Relaxed structures from a DFT study of SiH2SiH2 adsorbed on Si-terminated tetragonal WSi2(112)

They can include metastable forms and reference structures, such as a clean host or a free molecule. Learned potentials proposed many of the starting structures, and made any amorphous part.

A slab (H4Si62W24), relaxed in rev-vdW-DF2 with the first 48 atoms held:
90
Lattice="12.8777 0 0 -3.2607 9.6582 0 0 0 25" pbc="T T F"
Si 3.079 3.092 6
Si 9.518 3.092 6
Si -0.154 6.311 6
Si 6.285 6.311 6
Si 3.051 9.531 6
Si 9.49 9.531 6
Si 5.51 2.3 6.67
Si 11.949 2.3 6.67
Si 2.276 5.519 6.67
Si 8.715 5.519 6.67
Si -0.957 8.739 6.67
Si 5.482 8.739 6.67
W 1.479 1.485 7.322
W 7.918 1.485 7.322
W 4.685 4.705 7.322
W 11.124 4.705 7.322
W 1.451 7.924 7.322
W 7.89 7.924 7.322
Si 3.887 0.671 7.973
Si 10.326 0.671 7.973
Si 0.654 3.89 7.973
Si 7.093 3.89 7.973
Si 3.86 7.109 7.973
Si 10.299 7.109 7.973
Si 3.085 3.098 8.643
Si 9.524 3.098 8.643
Si -0.148 6.317 8.643
Si 6.29 6.317 8.643
Si 3.057 9.537 8.643
Si 9.496 9.537 8.643
W 5.493 2.283 9.294
W 11.932 2.283 9.294
W 2.26 5.503 9.294
W 8.699 5.503 9.294
W -0.973 8.722 9.294
W 5.465 8.722 9.294
Si 1.462 1.468 9.946
Si 7.901 1.468 9.946
Si 4.668 4.688 9.946
Si 11.107 4.688 9.946
Si 1.435 7.907 9.946
Si 7.874 7.907 9.946
Si 3.893 0.676 10.616
Si 10.332 0.676 10.616
Si 0.66 3.896 10.616
Si 7.099 3.896 10.616
Si 3.866 7.115 10.616
Si 10.304 7.115 10.616
W 3.075 3.088 11.241
W 9.521 3.089 11.264
W -0.149 6.308 11.279
W 6.287 6.314 11.263
W 3.047 9.538 11.283
W 9.489 9.529 11.27
Si 5.507 2.299 11.877
Si 11.935 2.308 11.878
Si 2.274 5.518 11.882
Si 8.717 5.519 11.877
Si -0.961 8.73 11.874
Si 5.482 8.739 11.876
Si 1.452 1.436 12.734
Si 7.896 1.475 12.78
Si 4.657 4.672 12.774
Si 11.106 4.675 12.785
Si 1.458 7.887 12.784
Si 7.869 7.897 12.762
W 3.907 0.703 13.174
W 10.352 0.704 13.185
W 0.696 3.915 13.186
W 7.108 3.917 13.158
W 3.894 7.133 13.174
W 10.33 7.138 13.179
Si 3.05 3.016 13.808
Si 9.509 3.063 13.882
Si -0.129 6.247 13.906
Si 6.283 6.278 13.884
Si 3.033 9.532 13.903
Si 9.491 9.47 13.893
Si -0.687 2.188 14.364
Si 8.801 5.498 14.366
Si -0.721 8.627 14.358
Si 5.552 8.735 14.358
Si 5.546 2.367 14.501
Si 2.648 5.325 14.529
Si 4.954 2.969 16.729
Si 3.3 4.715 16.745
H 4.375 1.788 17.45
H 6.164 3.428 17.487
H 2.115 4.192 17.501
H 3.837 5.897 17.497

A slab (H4Si62W24), relaxed in rev-vdW-DF2 with the first 48 atoms held:
90
Lattice="12.8777 0 0 -3.2607 9.6582 0 0 0 25" pbc="T T F"
Si 3.079 3.092 6
Si 9.518 3.092 6
Si -0.154 6.311 6
Si 6.285 6.311 6
Si 3.051 9.531 6
Si 9.49 9.531 6
Si 5.51 2.3 6.67
Si 11.949 2.3 6.67
Si 2.276 5.519 6.67
Si 8.715 5.519 6.67
Si -0.957 8.739 6.67
Si 5.482 8.739 6.67
W 1.479 1.485 7.322
W 7.918 1.485 7.322
W 4.685 4.705 7.322
W 11.124 4.705 7.322
W 1.451 7.924 7.322
W 7.89 7.924 7.322
Si 3.887 0.671 7.973
Si 10.326 0.671 7.973
Si 0.654 3.89 7.973
Si 7.093 3.89 7.973
Si 3.86 7.109 7.973
Si 10.299 7.109 7.973
Si 3.085 3.098 8.643
Si 9.524 3.098 8.643
Si -0.148 6.317 8.643
Si 6.29 6.317 8.643
Si 3.057 9.537 8.643
Si 9.496 9.537 8.643
W 5.493 2.283 9.294
W 11.932 2.283 9.294
W 2.26 5.503 9.294
W 8.699 5.503 9.294
W -0.973 8.722 9.294
W 5.465 8.722 9.294
Si 1.462 1.468 9.946
Si 7.901 1.468 9.946
Si 4.668 4.688 9.946
Si 11.107 4.688 9.946
Si 1.435 7.907 9.946
Si 7.874 7.907 9.946
Si 3.893 0.676 10.616
Si 10.332 0.676 10.616
Si 0.66 3.896 10.616
Si 7.099 3.896 10.616
Si 3.866 7.115 10.616
Si 10.304 7.115 10.616
W 3.073 3.094 11.278
W 9.516 3.091 11.274
W -0.151 6.302 11.262
W 6.29 6.291 11.331
W 3.049 9.538 11.265
W 9.484 9.533 11.271
Si 5.489 2.305 11.881
Si 11.945 2.293 11.881
Si 2.268 5.515 11.879
Si 8.7 5.522 11.925
Si -0.958 8.743 11.868
Si 5.494 8.73 11.88
Si 7.882 1.476 12.716
Si 4.663 4.693 12.731
Si 11.13 4.679 12.716
Si 1.418 7.888 12.748
Si 1.465 1.456 12.762
Si 7.9 7.897 12.813
W 3.907 0.694 13.166
W 10.352 0.711 13.184
W 0.686 3.922 13.186
W 7.106 3.886 13.226
W 10.36 7.144 13.154
W 3.868 7.162 13.167
Si 9.504 3.033 13.882
Si 3.122 3.064 13.889
Si -0.143 6.277 13.883
Si 3.003 9.506 13.857
Si 9.504 9.476 13.889
Si 6.227 6.46 13.95
Si -0.726 2.206 14.386
Si 2.4 5.506 14.391
Si -0.797 8.686 14.356
Si 5.404 8.936 14.393
Si 5.663 2.183 14.509
Si 9.211 5.336 14.497
Si 6.475 4.743 15.534
H 5.611 2.055 16.011
H 5.127 4.603 16.198
Si 8.422 5.188 16.711
H 8.977 3.979 17.4
H 8.522 6.381 17.608

A slab (H4Si62W24), relaxed in rev-vdW-DF2 with the first 48 atoms held:
90
Lattice="12.8777 0 0 -3.2607 9.6582 0 0 0 25" pbc="T T F"
Si 3.079 3.092 6
Si 9.518 3.092 6
Si -0.154 6.311 6
Si 6.285 6.311 6
Si 3.051 9.531 6
Si 9.49 9.531 6
Si 5.51 2.3 6.67
Si 11.949 2.3 6.67
Si 2.276 5.519 6.67
Si 8.715 5.519 6.67
Si -0.957 8.739 6.67
Si 5.482 8.739 6.67
W 1.479 1.485 7.322
W 7.918 1.485 7.322
W 4.685 4.705 7.322
W 11.124 4.705 7.322
W 1.451 7.924 7.322
W 7.89 7.924 7.322
Si 3.887 0.671 7.973
Si 10.326 0.671 7.973
Si 0.654 3.89 7.973
Si 7.093 3.89 7.973
Si 3.86 7.109 7.973
Si 10.299 7.109 7.973
Si 3.085 3.098 8.643
Si 9.524 3.098 8.643
Si -0.148 6.317 8.643
Si 6.29 6.317 8.643
Si 3.057 9.537 8.643
Si 9.496 9.537 8.643
W 5.493 2.283 9.294
W 11.932 2.283 9.294
W 2.26 5.503 9.294
W 8.699 5.503 9.294
W -0.973 8.722 9.294
W 5.465 8.722 9.294
Si 1.462 1.468 9.946
Si 7.901 1.468 9.946
Si 4.668 4.688 9.946
Si 11.107 4.688 9.946
Si 1.435 7.907 9.946
Si 7.874 7.907 9.946
Si 3.893 0.676 10.616
Si 10.332 0.676 10.616
Si 0.66 3.896 10.616
Si 7.099 3.896 10.616
Si 3.866 7.115 10.616
Si 10.304 7.115 10.616
W 3.083 3.083 11.262
W 9.523 3.071 11.331
W -0.161 6.314 11.271
W 6.282 6.319 11.265
W 3.046 9.533 11.277
W 9.489 9.53 11.274
Si 5.501 2.296 11.879
Si 11.933 2.303 11.925
Si 2.276 5.524 11.868
Si 8.728 5.511 11.88
Si -0.96 8.732 11.881
Si 5.461 8.745 11.881
Si 1.485 1.46 12.716
Si 7.897 1.473 12.732
Si 4.651 4.668 12.748
Si 7.855 7.915 12.715
Si 11.133 4.677 12.813
Si 1.438 7.895 12.762
W 3.919 0.702 13.185
W 10.34 0.667 13.226
W 0.715 3.925 13.154
W 7.101 3.942 13.167
W 3.88 7.133 13.166
W 10.325 7.15 13.184
Si 3.09 3.058 13.883
Si -0.141 6.257 13.889
Si 6.236 6.286 13.856
Si 3.095 9.502 13.889
Si 9.477 9.472 13.883
Si 9.459 3.24 13.95
Si 5.634 2.285 14.39
Si 2.437 5.466 14.356
Si 8.639 5.716 14.392
Si -0.754 8.645 14.385
Si -0.437 2.117 14.497
Si 5.641 8.617 14.51
Si 9.705 1.524 15.534
H 5.588 8.491 16.012
H 8.356 1.375 16.196
Si 11.648 1.98 16.711
H 12.201 0.777 17.412
H 11.745 3.181 17.598

A slab (H4Si62W24), relaxed in rev-vdW-DF2 with the first 48 atoms held:
90
Lattice="12.8777 0 0 -3.2607 9.6582 0 0 0 25" pbc="T T F"
Si 3.079 3.092 6
Si 9.518 3.092 6
Si -0.154 6.311 6
Si 6.285 6.311 6
Si 3.051 9.531 6
Si 9.49 9.531 6
Si 5.51 2.3 6.67
Si 11.949 2.3 6.67
Si 2.276 5.519 6.67
Si 8.715 5.519 6.67
Si -0.957 8.739 6.67
Si 5.482 8.739 6.67
W 1.479 1.485 7.322
W 7.918 1.485 7.322
W 4.685 4.705 7.322
W 11.124 4.705 7.322
W 1.451 7.924 7.322
W 7.89 7.924 7.322
Si 3.887 0.671 7.973
Si 10.326 0.671 7.973
Si 0.654 3.89 7.973
Si 7.093 3.89 7.973
Si 3.86 7.109 7.973
Si 10.299 7.109 7.973
Si 3.085 3.098 8.643
Si 9.524 3.098 8.643
Si -0.148 6.317 8.643
Si 6.29 6.317 8.643
Si 3.057 9.537 8.643
Si 9.496 9.537 8.643
W 5.493 2.283 9.294
W 11.932 2.283 9.294
W 2.26 5.503 9.294
W 8.699 5.503 9.294
W -0.973 8.722 9.294
W 5.465 8.722 9.294
Si 1.462 1.468 9.946
Si 7.901 1.468 9.946
Si 4.668 4.688 9.946
Si 11.107 4.688 9.946
Si 1.435 7.907 9.946
Si 7.874 7.907 9.946
Si 3.893 0.676 10.616
Si 10.332 0.676 10.616
Si 0.66 3.896 10.616
Si 7.099 3.896 10.616
Si 3.866 7.115 10.616
Si 10.304 7.115 10.616
W 3.074 3.087 11.277
W 9.516 3.094 11.268
W -0.158 6.313 11.3
W 6.283 6.306 11.284
W 3.05 9.523 11.271
W 9.489 9.522 11.256
Si 5.504 2.299 11.876
Si 11.946 2.294 11.882
Si 2.27 5.507 11.885
Si 8.708 5.517 11.886
Si -0.978 8.749 11.886
Si 5.477 8.732 11.882
Si 1.481 7.908 12.668
Si 7.897 1.437 12.759
Si 1.482 1.46 12.758
Si 4.674 4.663 12.754
Si 11.092 4.674 12.761
Si 7.871 7.879 12.768
W 3.932 0.706 13.184
W 10.358 0.697 13.174
W 0.678 3.921 13.191
W 7.116 3.911 13.179
W 3.887 7.14 13.186
W 10.313 7.157 13.239
Si 9.494 9.537 13.817
Si 3.083 3.026 13.901
Si 9.508 3.016 13.859
Si -0.168 6.222 13.915
Si 6.294 6.246 13.913
Si 3.06 9.471 13.897
Si -0.742 2.221 14.404
Si 5.749 2.186 14.362
Si 2.545 5.382 14.383
Si -0.538 8.523 14.408
Si 5.724 8.622 14.392
Si 8.941 5.3 14.501
Si 10.202 7.632 15.745
H -1.209 8.341 16.066
H 9.345 8.711 16.369
Si 9.765 5.545 16.712
H 11.005 4.703 16.784
H 8.953 5.376 17.96

A slab (H4Si62W24), relaxed in rev-vdW-DF2 with the first 48 atoms held:
90
Lattice="12.8777 0 0 -3.2607 9.6582 0 0 0 25" pbc="T T F"
Si 3.079 3.092 6
Si 9.518 3.092 6
Si -0.154 6.311 6
Si 6.285 6.311 6
Si 3.051 9.531 6
Si 9.49 9.531 6
Si 5.51 2.3 6.67
Si 11.949 2.3 6.67
Si 2.276 5.519 6.67
Si 8.715 5.519 6.67
Si -0.957 8.739 6.67
Si 5.482 8.739 6.67
W 1.479 1.485 7.322
W 7.918 1.485 7.322
W 4.685 4.705 7.322
W 11.124 4.705 7.322
W 1.451 7.924 7.322
W 7.89 7.924 7.322
Si 3.887 0.671 7.973
Si 10.326 0.671 7.973
Si 0.654 3.89 7.973
Si 7.093 3.89 7.973
Si 3.86 7.109 7.973
Si 10.299 7.109 7.973
Si 3.085 3.098 8.643
Si 9.524 3.098 8.643
Si -0.148 6.317 8.643
Si 6.29 6.317 8.643
Si 3.057 9.537 8.643
Si 9.496 9.537 8.643
W 5.493 2.283 9.294
W 11.932 2.283 9.294
W 2.26 5.503 9.294
W 8.699 5.503 9.294
W -0.973 8.722 9.294
W 5.465 8.722 9.294
Si 1.462 1.468 9.946
Si 7.901 1.468 9.946
Si 4.668 4.688 9.946
Si 11.107 4.688 9.946
Si 1.435 7.907 9.946
Si 7.874 7.907 9.946
Si 3.893 0.676 10.616
Si 10.332 0.676 10.616
Si 0.66 3.896 10.616
Si 7.099 3.896 10.616
Si 3.866 7.115 10.616
Si 10.304 7.115 10.616
W 3.077 3.092 11.283
W 9.53 3.09 11.27
W -0.153 6.31 11.271
W 6.281 6.323 11.257
W 3.048 9.526 11.268
W 9.49 9.533 11.269
Si 5.513 2.288 11.876
Si 11.939 2.296 11.878
Si 2.275 5.511 11.879
Si 8.711 5.528 11.894
Si -0.963 8.733 11.881
Si 5.481 8.737 11.874
Si 11.109 4.694 12.748
Si 1.459 1.46 12.75
Si 7.874 1.473 12.81
Si 4.666 4.683 12.779
Si 1.429 7.907 12.754
Si 7.872 7.902 12.782
W 7.108 3.914 13.105
W 3.916 0.695 13.192
W 10.354 0.7 13.183
W 0.681 3.917 13.188
W 3.89 7.135 13.179
W 10.321 7.132 13.191
Si 3.053 3.083 13.897
Si 9.479 3.091 13.872
Si -0.188 6.304 13.885
Si 6.289 6.28 13.854
Si 3.021 9.547 13.886
Si 9.479 9.505 13.884
Si 12.047 2.282 14.38
Si 2.238 5.667 14.383
Si -0.928 8.797 14.374
Si 5.475 8.826 14.37
Si 5.429 2.515 14.471
Si 8.771 5.47 14.538
H 7.517 1.803 16.612
Si 6.518 2.924 16.55
Si 7.794 4.953 16.652
H 6.866 6.08 17.009
H 5.65 2.838 17.776
H 8.757 4.781 17.795
